Relaxed structures: P63mc ZnO(11-20) on R-3c InF3(01-12)

1 cell of ZnO(11-20) on 1 of InF3(01-12), with [0001] along [2-1-10]; the film is strained by +2.6% and −2.3% in the plane and −0.4% along its normal. The learned potential PET-MAD placed the film on the substrate, for up to three pairs of terminations. DFT then relaxed up to 6 Å on each side of the interface, with the rest of the substrate held and the rest of the film rigid, and the same atoms of each slab alone.

The interface (30 F, 10 In, 28 O and 28 Zn atoms), relaxed in r2SCAN+rVV10:
96
Lattice="5.0827 0 0 0 5.7461 0 0 0 53.76" pbc="T T F"
F 1.65 5.462 6.886
F 4.266 0.676 8.147
F 3.549 3.515 8.057
In 2.543 5.303 8.61
In 5.052 2.406 8.858
F 1.706 1.412 9.265
F 0.923 4.131 9.336
F 3.249 5.039 10.577
F 4.193 2.148 10.701
F 0.872 0.093 11.936
F 1.653 2.967 11.94
In 0 1.875 12.541
In 2.541 4.748 12.541
F 3.409 0.795 13.14
F 4.215 3.668 13.14
F 0.805 1.563 14.433
F 1.736 4.436 14.433
F 3.409 2.33 15.725
F 4.215 5.204 15.725
In 0 1.25 16.325
In 2.541 4.123 16.325
F 1.673 0.17 16.925
F 0.868 3.043 16.925
F 4.277 0.938 18.217
F 3.347 3.811 18.217
F 1.673 1.705 19.51
F 0.868 4.579 19.51
In 0.011 0.618 20.091
In 2.55 3.504 20.112
F 3.345 5.363 20.567
F 4.187 2.377 20.732
F 0.749 0.214 22.005
F 1.737 3.211 22.011
F 3.96 4.188 22.819
F 3.231 1.034 23.572
In 2.596 2.981 23.9
In 4.992 5.656 23.87
F 0.632 1.97 23.963
F 1.742 4.849 24.632
F 4.234 3.797 25.149
O 4.689 0.473 25.951
O 2.2 2.291 25.96
Zn 2.738 0.435 26.055
Zn 0.234 2.331 26.054
Zn 0.197 5.15 27.513
Zn 2.796 3.266 27.559
O 2.18 5.139 27.573
O 4.763 3.272 27.682
Zn 2.775 0.369 29.19
O 4.752 0.368 29.166
Zn 0.251 2.244 29.228
O 2.226 2.255 29.17
Zn 2.781 3.23 30.787
O 4.755 3.244 30.815
Zn 0.234 5.124 30.772
O 2.213 5.116 30.783
Zn 2.785 0.347 32.393
O 4.761 0.356 32.392
Zn 0.244 2.243 32.392
O 2.22 2.235 32.393
Zn 2.785 3.221 34.002
O 4.761 3.229 34.002
Zn 0.244 5.116 34.002
O 2.22 5.108 34.003
Zn 2.785 0.347 35.612
O 4.761 0.356 35.612
Zn 0.244 2.243 35.612
O 2.22 2.235 35.613
Zn 2.785 3.221 37.222
O 4.761 3.229 37.221
Zn 0.244 5.116 37.222
O 2.22 5.108 37.222
Zn 2.785 0.347 38.832
O 4.761 0.356 38.831
Zn 0.244 2.243 38.832
O 2.22 2.235 38.832
Zn 2.785 3.221 40.442
O 4.761 3.229 40.441
Zn 0.244 5.116 40.441
O 2.22 5.108 40.442
Zn 2.785 0.347 42.052
O 4.761 0.356 42.051
Zn 0.244 2.243 42.051
O 2.22 2.235 42.052
Zn 2.794 3.238 43.632
Zn 0.253 5.101 43.632
O 4.772 3.218 43.666
O 2.23 5.123 43.668
O 4.76 0.34 45.255
Zn 2.788 0.384 45.311
Zn 0.247 2.211 45.312
O 2.218 2.257 45.257
Zn 2.908 3.444 46.619
Zn 0.367 4.902 46.621
O 4.74 3.191 46.868
O 2.198 5.156 46.871

The strained slab of P63mc ZnO(11-20) alone (28 O and 28 Zn atoms), relaxed in r2SCAN+rVV10:
56
Lattice="5.0827 0 0 0 5.7461 0 0 0 34.56" pbc="T T F"
O 4.734 0.312 6.831
O 2.191 2.274 6.828
Zn 2.902 0.562 7.082
Zn 0.36 2.022 7.084
O 4.75 3.207 8.449
Zn 2.777 3.251 8.387
Zn 0.237 5.077 8.387
O 2.209 5.124 8.446
O 4.763 0.339 10.034
O 2.222 2.243 10.033
Zn 2.783 0.357 10.072
Zn 0.242 2.223 10.072
Zn 2.777 3.216 11.644
Zn 0.236 5.108 11.643
O 4.757 3.227 11.656
O 2.216 5.1 11.655
Zn 2.783 0.341 13.253
O 4.759 0.35 13.252
Zn 0.242 2.237 13.253
O 2.218 2.229 13.253
Zn 2.783 3.215 14.863
O 4.759 3.223 14.862
Zn 0.242 5.11 14.862
O 2.218 5.102 14.863
Zn 2.783 0.341 16.473
O 4.759 0.35 16.472
Zn 0.242 2.237 16.472
O 2.218 2.229 16.473
Zn 2.783 3.215 18.082
O 4.759 3.223 18.082
Zn 0.242 5.11 18.082
O 2.218 5.102 18.083
Zn 2.783 0.341 19.692
O 4.759 0.35 19.692
Zn 0.242 2.237 19.692
O 2.218 2.229 19.693
Zn 2.783 3.215 21.302
O 4.759 3.223 21.301
Zn 0.242 5.11 21.302
O 2.218 5.102 21.302
Zn 2.783 0.341 22.912
O 4.759 0.35 22.911
Zn 0.242 2.237 22.912
O 2.218 2.229 22.912
Zn 2.792 3.232 24.492
O 4.77 3.212 24.526
Zn 0.251 5.094 24.492
O 2.228 5.117 24.528
O 4.758 0.334 26.115
O 2.217 2.251 26.117
Zn 2.786 0.378 26.171
Zn 0.245 2.205 26.172
Zn 2.906 3.438 27.48
Zn 0.366 4.896 27.482
O 4.738 3.185 27.728
O 2.196 5.149 27.732
